Relaxed point defects in CsYS2 (R-3m)

Each is one defect in a periodic cell, named by the atoms that it adds and removes. Nearby atoms may have rearranged, and its site needn't be the most stable one. Unless it was free, the lattice is the bulk crystal's, which may come from another functional.

One S vacancy (Cs12S23Y12, charge +2), loosely relaxed in r2SCAN:
47
Lattice="-8.1759 2.3602 -8.0598 -2.044 -8.2606 -8.0598 -10.2199 1.1801 8.0598" pbc="T T T"
Cs -10.22 -5.898 -16.104
S -12.19 -4.758 -13.449
Y -10.209 -3.287 -12.261
S -6.181 -5.937 -10.64
S -12.201 -2.375 -10.64
S -8.236 -2.378 -10.64
Cs -16.363 -4.699 -8.089
Cs -4.108 -4.74 -8.077
Cs -10.19 -1.155 -8.069
Cs -6.161 -1.185 -8.077
Cs -12.295 -4.691 -7.966
Cs -8.152 -4.702 -7.956
S -12.365 -0.056 -5.558
S -8.161 -7.084 -5.489
S -14.331 -3.559 -5.483
S -10.218 -3.524 -5.489
S -6.118 -3.531 -5.476
S -18.463 -3.578 -5.411
S -8.175 0.087 -5.389
Y -10.457 1.046 -4.202
Y -5.909 1.065 -4.201
Y -14.249 -5.908 -4.01
Y -10.192 -5.883 -4.022
Y -6.122 -5.904 -4.019
Y -16.373 -2.369 -4.014
Y -12.301 -2.406 -4.014
Y -4.086 -2.355 -4.003
Y -8.177 -2.346 -4.019
Y -14.369 1.174 -4.016
S -12.255 -4.72 -2.552
S -8.157 -4.707 -2.567
S -14.332 -1.192 -2.564
S -2.038 -1.175 -2.559
S -10.228 -1.128 -2.587
S -6.117 -1.115 -2.58
S -12.227 2.331 -2.588
S -16.349 2.37 -2.551
Cs -12.253 0.009 -0.063
Cs -10.208 -3.558 -0.029
Cs -6.155 -3.55 -0.032
Cs -4.054 0.017 -0.009
Cs -8.17 -0.036 0.095
S -12.258 -2.264 2.499
S -14.224 1.141 2.499
S -8.205 -2.367 2.576
S -10.193 1.199 2.561
Y -10.198 -1.122 4.049

One Y vacancy (Cs12S24Y11, charge -3), relaxed in r2SCAN:
47
Lattice="-8.1759 2.3602 -8.0598 -2.044 -8.2606 -8.0598 -10.2199 1.1801 8.0598" pbc="T T T"
Y -10.216 -3.548 -12.095
S -10.219 -5.905 -10.598
S -6.171 -5.898 -10.64
S -12.207 -2.362 -10.619
S -8.189 -2.402 -10.64
Cs -16.394 -4.707 -8.169
Cs -4.193 -4.717 -8.059
Cs -6.178 -1.282 -8.061
Cs -10.171 -1.086 -8.067
Cs -12.219 -4.742 -7.957
Cs -14.179 -1.11 -8.038
Cs -8.245 -4.765 -7.948
S -7.961 -7.187 -5.586
S -10.199 -3.31 -5.588
S -4.048 -7.091 -5.486
S -18.393 -3.545 -5.531
S -14.328 -3.537 -5.548
S -6.132 -3.546 -5.479
S -8.159 0.033 -5.487
S -12.241 0.011 -5.446
Y -14.231 -5.901 -4.064
Y -6.207 -5.911 -4.002
Y -16.358 -2.368 -4.044
Y -12.222 -2.431 -4.035
Y -8.218 -2.429 -4.003
Y -4.087 -2.364 -4.033
Y -14.346 1.243 -4.033
Y -10.212 1.178 -4.024
Y -6.131 1.179 -4.034
S -14.329 -1.199 -2.623
S -2.041 -1.184 -2.588
S -6.103 -1.137 -2.559
S -12.475 -4.622 -2.483
S -10.213 -1.162 -2.517
S -16.368 2.123 -2.481
S -12.241 2.348 -2.52
S -7.959 -4.6 -2.438
Cs -12.19 -7.044 -0.12
Cs -10.224 -3.592 -0.112
Cs -12.389 -0.078 -0.032
Cs -3.98 -0.012 -0.01
Cs -8.167 0.042 0.104
S -10.435 1.05 2.43
S -8.179 -2.387 2.511
S -14.36 1.173 2.548
S -12.29 -2.409 2.551
Y -10.173 -1.121 3.997

One interstitial Cs atom (Cs13S24Y12, charge +1), loosely relaxed in r2SCAN:
49
Lattice="-8.1759 2.3602 -8.0598 -2.044 -8.2606 -8.0598 -10.2199 1.1801 8.0598" pbc="T T T"
Y -10.241 -3.577 -12.059
S -6.187 -5.919 -10.661
S -8.216 -2.399 -10.653
S -10.262 -5.927 -10.569
S -12.279 -2.362 -10.59
Cs -4.16 -5.446 -8.27
Cs -6.778 -0.884 -8.259
Cs -8.149 -4.707 -8.051
Cs -16.343 -4.753 -8.041
Cs -20.345 -4.67 -7.99
Cs -12.191 -4.553 -8.01
Cs -14.388 -1.226 -8.026
Cs -10.377 -1.183 -8
S -8.151 -7.066 -5.493
S -4.099 -7.122 -5.461
S -18.418 -3.553 -5.48
S -14.31 -3.554 -5.486
S -10.194 -3.527 -5.492
S -12.296 -0.02 -5.462
S -8.218 0.009 -5.461
S -6.131 -3.54 -5.45
Y -14.292 -5.899 -4.044
Y -10.176 -5.876 -4.025
Y -6.141 -5.89 -4.017
Y -16.373 -2.372 -4.041
Y -12.263 -2.377 -4.02
Y -8.172 -2.374 -4.015
Y -14.32 1.189 -4.02
Y -10.23 1.175 -4.038
Y -6.175 1.177 -4.004
Y -4.072 -2.35 -3.858
S -12.228 -4.73 -2.581
S -14.325 -1.191 -2.599
S -10.195 -1.213 -2.59
S -16.34 2.395 -2.579
S -12.281 2.401 -2.592
S -8.17 -4.717 -2.54
S -6.142 -1.191 -2.53
S -1.996 -1.152 -2.485
Cs -11.533 0.431 -0.208
Cs -10.247 -3.514 0.02
Cs -7.999 -0.023 0.049
Cs -4.173 -0.143 0.06
Cs -14.221 -1.146 0.61
S -8.188 -2.357 2.576
S -14.315 1.215 2.649
S -10.169 1.206 2.615
S -12.232 -2.386 2.658
Y -10.208 -1.169 4.022

One interstitial Y atom (Cs12S24Y13, charge +3), loosely relaxed in r2SCAN:
49
Lattice="-8.1759 2.3602 -8.0598 -2.044 -8.2606 -8.0598 -10.2199 1.1801 8.0598" pbc="T T T"
Cs -10.222 -5.901 -16.09
Y -10.237 -3.644 -12.034
S -10.27 -5.93 -10.594
S -6.185 -5.866 -10.558
S -12.285 -2.437 -10.562
S -8.173 -2.425 -10.557
Cs -16.321 -4.67 -8.044
Cs -12.274 -4.716 -8.045
Cs -8.215 -4.745 -8.013
Cs -4.13 -4.695 -8.02
Cs -14.333 -1.194 -8.012
Cs -10.209 -1.158 -8.045
Cs -6.131 -1.229 -8.02
S -8.188 -7.074 -5.496
S -4.071 -7.065 -5.496
S -18.427 -3.559 -5.46
S -10.221 -3.555 -5.497
S -6.156 -3.554 -5.474
S -14.31 -3.529 -5.464
S -12.256 0.006 -5.543
S -8.153 0.006 -5.496
Y -12.223 -2.313 -4.09
Y -14.249 1.192 -4.089
Y -10.214 1.183 -4.1
Y -6.155 -5.944 -4.047
Y -10.098 -5.83 -3.96
Y -16.382 -2.379 -4.03
Y -8.227 -2.359 -4.048
Y -6.229 1.217 -3.974
Y -14.279 -5.537 -3.762
Y -4.413 -2.546 -3.785
S -2.045 -1.182 -2.861
S -14.323 -1.189 -2.639
S -10.205 -1.172 -2.613
S -12.251 2.369 -2.614
S -8.131 -4.694 -2.547
S -12.19 -4.643 -2.495
S -6.21 -1.158 -2.501
S -16.249 2.385 -2.494
Cs -12.273 -0.007 -0.552
Cs -10.159 -3.542 0.015
Cs -8.181 -0.013 0.016
Cs -4.065 0 0.015
Y -12.258 0.002 2.55
S -12.272 -2.486 2.564
S -8.169 -2.369 2.597
S -14.421 1.228 2.566
S -10.104 1.253 2.599
Y -9.892 -1.34 4.3

Cs in place of one Y atom (Cs13S24Y11, charge -2), relaxed in r2SCAN:
48
Lattice="-8.1759 2.3602 -8.0598 -2.044 -8.2606 -8.0598 -10.2199 1.1801 8.0598" pbc="T T T"
Y -10.212 -3.562 -12.093
S -10.22 -5.905 -10.587
S -6.194 -5.88 -10.641
S -12.186 -2.354 -10.611
S -8.19 -2.427 -10.646
Cs -16.371 -4.724 -8.123
Cs -10.156 -1.036 -8.115
Cs -8.224 -4.751 -7.996
Cs -12.241 -4.719 -8.004
Cs -4.242 -4.705 -8.007
Cs -6.191 -1.326 -8.012
Cs -14.13 -1.08 -7.997
S -7.807 -7.261 -5.633
S -14.323 -3.537 -5.553
S -10.19 -3.144 -5.636
S -4.027 -7.103 -5.485
S -18.389 -3.537 -5.535
S -8.155 0.061 -5.484
S -6.136 -3.543 -5.45
S -12.229 0.025 -5.444
Y -14.34 -5.893 -4.067
Y -16.356 -2.367 -4.061
Cs -10.216 -5.903 -4.034
Y -6.098 -5.908 -3.998
Y -12.267 -2.352 -4.035
Y -4.086 -2.362 -4.033
Y -8.169 -2.332 -3.998
Y -14.307 1.169 -4.031
Y -10.204 1.183 -4.006
Y -6.139 1.197 -4.032
S -14.339 -1.204 -2.618
S -2.036 -1.18 -2.618
S -6.089 -1.118 -2.555
S -10.215 -1.161 -2.513
S -12.243 2.351 -2.519
S -12.623 -4.545 -2.433
S -7.82 -4.518 -2.393
S -16.379 1.963 -2.426
Cs -12.211 -7.054 -0.068
Cs -10.229 -3.56 -0.065
Cs -12.439 -0.105 -0.069
Cs -3.929 -0.019 -0.061
Cs -8.162 0.016 0.059
S -10.576 0.976 2.387
S -8.179 -2.384 2.505
S -14.382 1.172 2.546
S -12.3 -2.425 2.55
Y -10.22 -1.211 3.992

Y in place of one Cs atom (Cs11S24Y13, charge +2), loosely relaxed in r2SCAN:
48
Lattice="-8.1759 2.3602 -8.0598 -2.044 -8.2606 -8.0598 -10.2199 1.1801 8.0598" pbc="T T T"
Y -10.22 -3.563 -12.144
S -10.215 -5.898 -10.67
S -6.144 -5.9 -10.65
S -12.262 -2.379 -10.643
S -8.182 -2.37 -10.647
Cs -12.25 -4.742 -8.068
Cs -8.195 -4.731 -8.078
Cs -16.238 -4.713 -8.003
Cs -4.137 -4.653 -8.003
Cs -10.259 -1.285 -8.018
Cs -6.098 -1.259 -8.002
S -4.05 -7.103 -5.609
S -18.424 -3.557 -5.615
S -8.177 0.044 -5.613
S -6.154 -3.555 -5.475
S -12.282 -0.011 -5.486
S -8.217 -7.117 -5.426
S -14.254 -3.55 -5.42
S -10.271 -3.559 -5.426
Y -14.357 -5.877 -4.056
Y -10.168 -5.871 -4.053
Y -10.178 1.204 -4.086
Y -6.153 1.189 -4.085
Y -6.117 -5.927 -4.03
Y -16.374 -2.372 -4.03
Y -4.197 -2.422 -4.027
Y -12.26 -2.273 -4.008
Y -8.19 -2.332 -4.033
Y -14.23 1.139 -4.009
S -8.178 -4.719 -2.577
S -14.308 -1.181 -2.552
S -10.213 -1.16 -2.583
S -6.148 -1.169 -2.581
S -12.243 2.356 -2.582
S -12.259 -4.883 -2.314
S -1.886 -1.09 -2.302
S -16.489 2.446 -2.315
Cs -6.147 -3.551 -0.006
Cs -12.244 0.012 0.006
Cs -8.187 0.024 -0.008
Cs -4.196 0.02 0.042
Cs -10.16 -3.445 0.057
S -12.28 -2.298 2.627
S -8.157 -2.31 2.638
S -14.26 1.135 2.627
S -10.219 1.18 2.64
Y -10.223 -1.235 4.004
Y -10.209 1.187 7.104
